Relaxed structures from a DFT study of interstitial O near the interface of amorphous Al2O3 on amorphous InGa3Zn2O8

They can include metastable forms and reference structures, such as a clean host or a free molecule. Learned potentials proposed many of the starting structures, and made any amorphous part.

A periodic cell (Al104Ga60In20O317Zn40, charge -2), relaxed in HSE06:
541
Lattice="11 11 0 -11 11 0 0 0 25.3497" pbc="T T T"
In 2.514 3.869 0.228
O 7.836 9.315 0.236
Ga -2.697 14.889 0.197
Ga -2.636 3.975 0.284
O -3.182 9.335 0.262
O 0.269 9.919 0.3
O 0.271 20.852 0.275
In 2.513 14.874 0.376
Zn -3.797 11.222 0.548
O 5.573 7.164 0.686
Zn 7.501 11.26 0.696
Zn -7.396 11.714 0.663
Zn 3.569 11.688 0.675
O -5.363 7.144 0.789
Ga -5.492 16.194 0.916
Ga -1.434 20.059 0.92
O 3.65 5.426 1.046
Ga 3.413 7.293 0.95
Ga -1.447 9.111 0.964
Ga 5.528 16.198 0.96
Ga 3.394 18.285 0.999
O 3.666 16.429 1.131
O -2.116 16.469 1.126
O -2.12 5.523 1.224
In -0.074 6.182 1.222
O 1.493 7.696 1.167
O -5.172 14.162 1.17
O 5.767 14.154 1.219
In -0.081 17.163 1.221
O 1.483 18.681 1.18
O -2.015 2.862 1.625
Zn -0.048 2.873 1.611
O -8.057 13.334 1.649
O -2.043 13.861 1.601
O 0.333 0.97 1.709
O 0.325 12.017 1.738
O 2.947 13.308 1.68
Zn -0.103 13.894 1.655
O 3.263 10.143 1.77
O -7.715 10.152 1.763
Zn 1.437 9.637 1.891
Zn -9.552 9.698 1.865
O 8.967 10.509 2.147
O -2.021 10.498 2.204
O -4.757 11.346 2.229
O 6.277 11.339 2.218
O -1.146 18.772 2.334
O 0.596 4.501 2.405
O -1.13 7.801 2.353
O 0.681 15.498 2.367
Ga -4.946 13.104 2.609
Ga 6.057 13.086 2.636
O -7.104 7.81 2.743
O 3.896 7.796 2.726
O -5.038 5.477 2.808
Zn -2.696 6.434 2.848
O -5.057 16.494 2.759
Zn -2.728 17.403 2.751
O 7.212 7.982 3.094
Ga -0.71 11.383 3.124
Ga 10.285 11.379 3.102
O -3.777 7.994 3.165
Zn -2.299 3.694 3.29
Ga -5.416 7.268 3.262
Ga 5.575 7.271 3.282
Zn -2.351 14.688 3.261
Ga -8.196 13.041 3.426
Ga -7.156 9.924 3.472
Ga 3.839 9.903 3.471
In -3.714 10.008 3.477
In 7.279 9.983 3.478
Ga 2.815 13.027 3.461
O 0.388 9.844 3.601
O 0.367 20.832 3.576
O -6.357 13.547 3.844
O 0.943 6.749 3.95
O 4.649 13.535 3.871
Zn -6.261 15.573 3.895
Zn 4.751 15.566 3.931
O 0.954 17.742 3.934
Ga -0.294 8.097 3.978
O -3.731 13.446 3.956
O 7.287 13.454 3.958
Ga -0.295 19.079 3.956
Ga 1.22 4.834 4.089
Ga 1.239 15.835 4.087
O -8.153 11.393 4.151
O 2.872 11.379 4.174
O -0.992 1.786 4.302
Zn 2.801 7.14 4.291
O -0.999 12.806 4.305
O -2.336 16.242 4.304
Zn 2.812 18.148 4.316
O -2.313 5.233 4.361
O -5.593 9.781 4.408
O 5.408 9.752 4.396
O 1.744 2.965 4.57
O 1.742 13.963 4.577
O 3.081 5.207 4.672
O 3.083 16.203 4.69
O -8.06 8.946 5.014
O 2.949 8.927 5.012
O -2.424 10.667 5.002
O 8.581 10.652 4.977
O -5.923 7.218 5.115
O 5.104 7.209 5.124
Zn 1.591 10.346 5.124
Zn -9.43 10.355 5.102
Ga -2.701 12.514 5.221
Ga 8.302 12.503 5.215
Ga -5.531 13.462 5.548
Ga 5.467 13.451 5.576
O -5.111 15.268 5.615
O -0.982 19.021 5.631
O -0.977 8.032 5.653
O 5.889 15.254 5.653
O 0.509 4.689 5.843
O 0.506 15.695 5.833
Zn -0.292 2.887 5.856
Zn -0.299 13.898 5.86
Ga 4.601 8.839 5.958
Ga -6.403 8.854 5.954
O -4.369 12.182 6.14
O 6.634 12.16 6.131
In -3.204 4.955 6.247
In -3.205 15.969 6.21
Zn 4.792 5.861 6.408
Zn 4.799 16.881 6.414
O -2.239 2.832 6.513
In 2.434 3.864 6.506
O -2.249 13.853 6.509
In 2.433 14.871 6.515
Zn -0.268 6.336 6.588
Zn -0.267 17.34 6.585
In -1.9 9.572 6.729
In 9.107 9.564 6.716
O 0.581 10.3 6.714
O -6.958 13.45 6.737
O 4.03 13.439 6.748
O 0.568 21.294 6.7
O -6.472 10.437 6.993
O 4.532 10.428 6.988
O 7.085 9.169 7.244
O -3.918 9.181 7.258
Ga -4.706 10.824 7.373
Ga 6.298 10.812 7.38
O 0.962 2.468 7.456
O -1.819 5.721 7.492
O 1.313 7.063 7.487
O 0.958 13.478 7.458
O -1.83 16.725 7.471
O 1.322 18.06 7.477
O 3.616 5.089 7.738
O -4.702 6.028 7.657
O 3.627 16.09 7.742
O -4.706 17.013 7.652
O -6.789 8.043 7.777
O 4.213 8.035 7.774
Ga 0.848 8.754 7.79
Zn -9.507 11.593 7.774
Zn 1.499 11.608 7.772
Ga 0.853 19.752 7.779
O 8.858 11.245 8.113
O -2.134 11.261 8.115
Ga -6.564 12.921 8.445
O -0.89 8.84 8.488
Ga 4.436 12.918 8.455
In -2.964 13.213 8.494
In 8.042 13.205 8.496
O -0.888 19.825 8.47
Zn 2.852 6.691 8.708
Ga -7.144 9.778 8.664
Ga 3.858 9.77 8.66
O -4.885 12.159 8.71
O 6.117 12.158 8.706
Zn 2.862 17.698 8.71
In -4.834 7.83 8.789
In 6.168 7.82 8.779
O -8.969 9.526 8.908
O 2.038 9.51 8.92
O -7.853 11.733 8.882
O 3.148 11.724 8.883
Ga -5.568 15.832 8.938
Ga 5.429 15.834 8.931
O -3.889 3.989 9.022
O -3.889 14.989 9.05
Ga 0.37 2.743 9.219
Ga 0.368 13.743 9.226
Zn -2.23 16.127 9.241
Zn -2.222 5.119 9.256
O -1.352 14.221 9.544
O -1.349 3.218 9.552
O -5.54 9.694 9.646
O 5.469 9.694 9.632
O -6.524 14.3 9.65
O 0.257 0.878 9.709
O 0.259 11.879 9.716
O 4.481 14.296 9.657
Ga -1.407 10.958 9.822
Ga 9.593 10.955 9.819
O 1.593 3.958 9.867
Ga -1.509 7.916 9.939
O 1.599 14.953 9.866
Ga -1.507 18.913 9.928
O -6.146 6.293 9.97
O 4.859 6.295 9.972
O -3.23 7.328 9.984
O -3.228 18.323 9.977
O -0.962 6.237 10.406
Zn 1.932 11.039 10.364
Zn -9.066 11.052 10.37
O -0.952 17.236 10.378
O 2.078 6.903 10.64
Zn -4.713 11.243 10.569
Zn 6.295 11.241 10.565
O -2.785 12.027 10.586
O 8.216 12.026 10.581
O 2.081 17.909 10.634
Ga 3.076 3.35 10.838
Ga 3.077 14.344 10.841
O -1.208 9.484 11.005
O -1.209 20.48 10.994
In 0.708 5.393 11.226
In 0.71 16.399 11.211
O -8.021 9.793 11.342
O 2.98 9.787 11.343
O -8.552 12.746 11.512
O 2.454 12.735 11.517
In -1.822 2.598 11.705
In -1.831 13.61 11.697
Zn -3.137 6.31 11.754
Ga 4.455 6.36 11.776
Zn -3.155 17.328 11.755
Ga 4.457 17.354 11.774
Ga 2.192 8.268 11.902
Ga 2.199 19.271 11.903
O 3.577 4.662 12.049
O 3.58 15.654 12.05
O -0.007 3.548 12.101
O -2.81 4.441 12.139
O -5.679 12.02 12.072
O 5.341 12.006 12.08
O -0.018 14.558 12.081
O -2.813 15.461 12.136
O -4.906 6.904 12.415
O 6.083 6.926 12.427
Zn -7.316 11.139 12.544
Zn 3.704 11.129 12.532
O -0.689 1.048 12.809
Ga 1.084 1.538 12.806
O -0.682 12.056 12.822
Ga 1.101 12.504 12.814
Ga -1.133 9.11 12.865
Ga -1.134 20.116 12.857
O 3.504 7.466 12.976
O -2.484 7.847 12.97
O 0.634 8.329 13.006
O 3.509 18.461 12.972
O -2.496 18.863 12.967
O 0.632 19.328 12.996
O 0.649 5.662 13.315
O 0.657 16.657 13.305
Ga 6.217 12.831 13.433
Ga -4.798 12.867 13.405
Ga -4.241 8.24 13.545
O 2.021 11.04 13.535
O -9.018 11.054 13.52
Ga 6.754 8.249 13.572
O -2.955 13.104 13.603
O 8.055 13.085 13.625
O 6.019 14.644 13.693
O -4.996 14.673 13.687
Al -3.153 4.085 13.837
Zn 4.118 4.142 13.792
O -4.413 10.034 13.778
O 6.58 10.041 13.823
Al -3.164 15.102 13.829
Zn 4.148 15.121 13.779
Al 0.178 4.068 13.889
Al 0.169 15.064 13.857
O 1.41 2.792 14.041
O 1.395 13.786 14.029
Al 0.72 7.074 14.302
Al 0.714 18.072 14.289
O 9.729 10.03 14.446
O -1.266 10.031 14.452
O -1.461 4.013 14.597
Ga -1.534 11.949 14.581
Ga 9.464 11.945 14.586
O -1.46 15.01 14.585
O -3.477 5.613 14.785
Al -7.234 7.505 14.818
Al 3.766 7.499 14.812
O -3.481 16.627 14.781
O 4.228 5.718 15.029
O 4.227 16.707 15.009
O -5.21 7.613 15.084
O 5.781 7.621 15.115
O -7.59 9.308 15.072
O 3.434 9.276 15.143
O -5.458 12.367 15.108
O 5.548 12.353 15.141
Al -8.953 10.484 15.161
Al 2.094 10.473 15.178
O 2.123 6.821 15.275
Al -4.498 10.849 15.31
O 2.118 17.82 15.263
O -0.652 18.299 15.342
O -0.641 7.299 15.365
Al 6.506 10.835 15.368
O 3.332 3.456 15.527
O 3.34 14.438 15.515
Al -5.096 5.79 15.614
Al -5.096 16.804 15.634
Al -2.211 6.507 15.745
Al -2.219 17.515 15.747
O -0.419 1.916 15.845
Al 1.519 2.525 15.83
O 0.845 4.309 15.825
Al 1.531 13.526 15.809
O 0.862 15.308 15.821
Al 2.561 16.142 15.845
Al 2.551 5.152 15.892
O -2.91 11.392 15.901
O 8.104 11.37 15.944
O -0.416 12.917 15.874
Al -1.006 9.022 15.968
O 0.744 9.667 16.028
O -8.656 11.97 16.047
O 2.363 11.978 16.046
Al -1.014 20.014 15.963
O 0.717 20.668 16.042
O -2.706 8.234 16.074
O -2.703 19.242 16.088
Al -6.156 13.721 16.157
Al 4.843 13.7 16.174
Al -1.118 3.554 16.389
Al -1.136 14.575 16.37
O -5.225 9.805 16.499
O -5.116 15.143 16.472
O 5.88 15.127 16.467
O 5.777 9.792 16.556
Al -4.372 8.22 16.723
Al -6.888 9.359 16.717
Al 6.64 8.216 16.769
Al 4.124 9.307 16.81
O -1.939 5.172 16.916
O -1.932 16.191 16.913
O -2.817 2.865 16.974
O -6.899 7.646 16.986
O -2.828 13.881 16.954
O 4.13 7.611 17.13
O -4.25 6.375 17.152
O -4.213 17.382 17.163
Al -3.604 4.412 17.352
Al -3.6 15.435 17.362
Al -2.947 12.219 17.473
Al 8.08 12.208 17.513
O 2.64 5.304 17.629
O -8.046 10.198 17.61
O 2.969 10.23 17.63
O -6.575 12.96 17.634
O 2.648 16.314 17.586
O 4.425 12.966 17.677
O 1.653 13.598 17.748
O 1.644 2.589 17.771
Al 1.24 9.654 17.761
Al 1.208 20.65 17.78
Al -8.211 12.039 17.913
Al 2.798 12.054 17.915
O -0.732 9.176 18.027
Al 2.944 17.983 18.137
O -0.721 20.14 18.094
O -0.561 3.499 18.219
O 1.513 7.99 18.234
O -0.569 14.495 18.171
O 1.493 18.979 18.241
Al 2.957 6.935 18.279
O -4.36 11.591 18.319
Al 1.307 4.356 18.448
O -4.103 8.528 18.449
O 6.649 11.606 18.356
Al 1.301 15.349 18.358
O 6.957 8.532 18.485
O -1.539 11.841 18.468
O 9.492 11.855 18.518
Al 0.025 12.83 18.499
Al 0.078 1.843 18.644
O 0.231 5.792 18.598
O -9.986 11.223 18.616
O 0.99 11.247 18.562
O 0.231 16.741 18.601
Al -0.183 7.509 18.838
Al -1.429 5.107 18.898
Al -3.672 6.831 18.904
O -1.927 6.906 18.929
Al -3.641 17.828 18.949
Al -1.434 16.076 18.951
Al -0.143 18.451 18.961
O -3.392 4.795 19.062
O -3.367 15.812 19.068
O -1.889 17.883 19.075
Al 5.257 12.546 19.223
Al -5.744 12.554 19.179
Al -1.439 10.275 19.334
Al 6.464 10.024 19.433
Al -4.53 10.054 19.385
Al 9.571 10.273 19.351
O 4.778 9.344 19.613
O -7.426 11.895 19.587
O -6.175 9.339 19.666
O 3.514 11.947 19.663
O 3.591 17.776 19.74
O 3.514 6.718 19.918
O 1.906 4.259 20.114
O -4.9 6.439 20.125
O 6.059 6.452 20.072
O -4.881 13.9 20.05
O 6.096 13.899 20.146
O 2.019 15.25 20.06
O -2.934 10.036 20.195
O 8.075 10.092 20.231
O 0.59 12.963 20.204
O 0.679 1.909 20.318
Al 1.065 11.23 20.464
Al -4.829 15.699 20.52
Al -4.679 4.69 20.552
O -1.159 4.895 20.638
Al -5.98 7.822 20.645
O 0.064 7.817 20.554
Al 4.93 7.79 20.618
O -8.761 9.763 20.648
O 2.161 9.821 20.554
Al -9.909 11.172 20.556
O 5.809 11.447 20.639
O -5.174 11.461 20.631
Al -7.08 10.505 20.668
Al 3.872 10.465 20.678
O -1.116 15.701 20.672
O 0.297 18.496 20.676
O -0.506 10.47 20.78
Al 3.074 16.499 20.817
O -0.449 21.292 20.773
Al 2.916 5.388 21.147
Al 1.42 14.056 21.245
Al -0.065 6.191 21.339
O -6.444 15.55 21.328
O 4.501 15.608 21.401
Al 1.464 3.109 21.458
Al 1.751 8.28 21.475
O 6.304 8.629 21.53
Al 6.681 12.802 21.496
Al -4.387 12.878 21.465
Al 0.139 16.824 21.529
Al 1.838 19.13 21.543
O -4.66 8.606 21.631
O 1.647 6.507 21.76
O -7.307 8.066 21.893
O 3.634 8.319 21.868
Al -3.281 9.57 21.875
Al 7.681 9.559 21.879
O 1.894 17.215 21.905
O -3.623 4.809 22.038
O -2.689 13.343 21.971
O 8.36 13.275 21.997
O -3.725 15.888 22.003
Al -1.836 4.071 22.131
O -8.134 13.033 22.066
Al -2.061 15.215 22.131
O 1.096 11.486 22.255
O 2.795 13.479 22.252
O -0.037 3.494 22.361
O -9.958 11.263 22.375
O 0.506 14.978 22.394
O -6.957 10.731 22.512
O 3.994 10.964 22.482
O 2.442 4.302 22.592
Al -0.301 10.252 22.585
Al -7.017 14.364 22.626
Al -0.312 21.097 22.598
O -1.806 9.081 22.721
Al 4.252 14.395 22.664
O -1.841 20.013 22.706
O -1.041 6.131 22.777
O -5.363 13.433 22.814
O -1.122 17.021 22.766
O -3.774 11.047 22.886
O 7.182 11.064 22.859
O 5.721 13.431 22.857
O 0.883 8.927 23.035
Al -8.416 11.619 23.034
Al 2.569 11.858 23.039
O 0.883 19.731 23.047
O 5.039 6.457 23.346
Al -4.259 5.695 23.44
Al -2.493 12.354 23.45
Al -4.417 16.758 23.384
O -5.83 6.351 23.484
Al -6.684 7.84 23.495
Al 4.245 7.971 23.451
Al -5.495 10.702 23.496
Al 5.451 10.822 23.517
Al 8.515 12.297 23.485
Al -1.706 18.438 23.546
Al -1.661 7.509 23.568
O 9.989 11.403 23.92
O -0.97 11.506 23.869
O -1.695 14.777 23.933
O -1.732 3.884 24.048
Al 0.056 3.928 24.027
O -3.388 18.093 23.993
O -3.304 7.069 24.061
O 5.444 9.157 24.128
Al 0.065 14.979 24.058
O -5.526 9.065 24.176
O -6.894 14.281 24.444
O 4.116 14.469 24.423
O 2.931 8.049 24.625
O 2.966 18.959 24.64
O -8.821 11.473 24.714
O 2.14 11.576 24.689
Al -5.247 13.549 24.685
Al 1.1 8.423 24.767
O -3.428 12.932 24.84
Al 5.787 13.576 24.783
O -4.359 15.593 24.782
Al 1.116 19.337 24.784
O -4.32 4.542 24.86
O -5.713 11.742 24.93
O 5.159 11.853 24.915
O 7.573 12.849 24.881
O 0.581 2.559 25.046
O 0.885 5.112 25.028
O -0.677 7.749 25.019
Al 6.618 8.166 25.03
O 0.953 16.155 25.01
O -0.7 18.676 24.994
Al -4.342 8.108 25.079
O 0.559 13.614 25.072
Al 0.446 0.715 25.18
Al 0.432 11.766 25.23
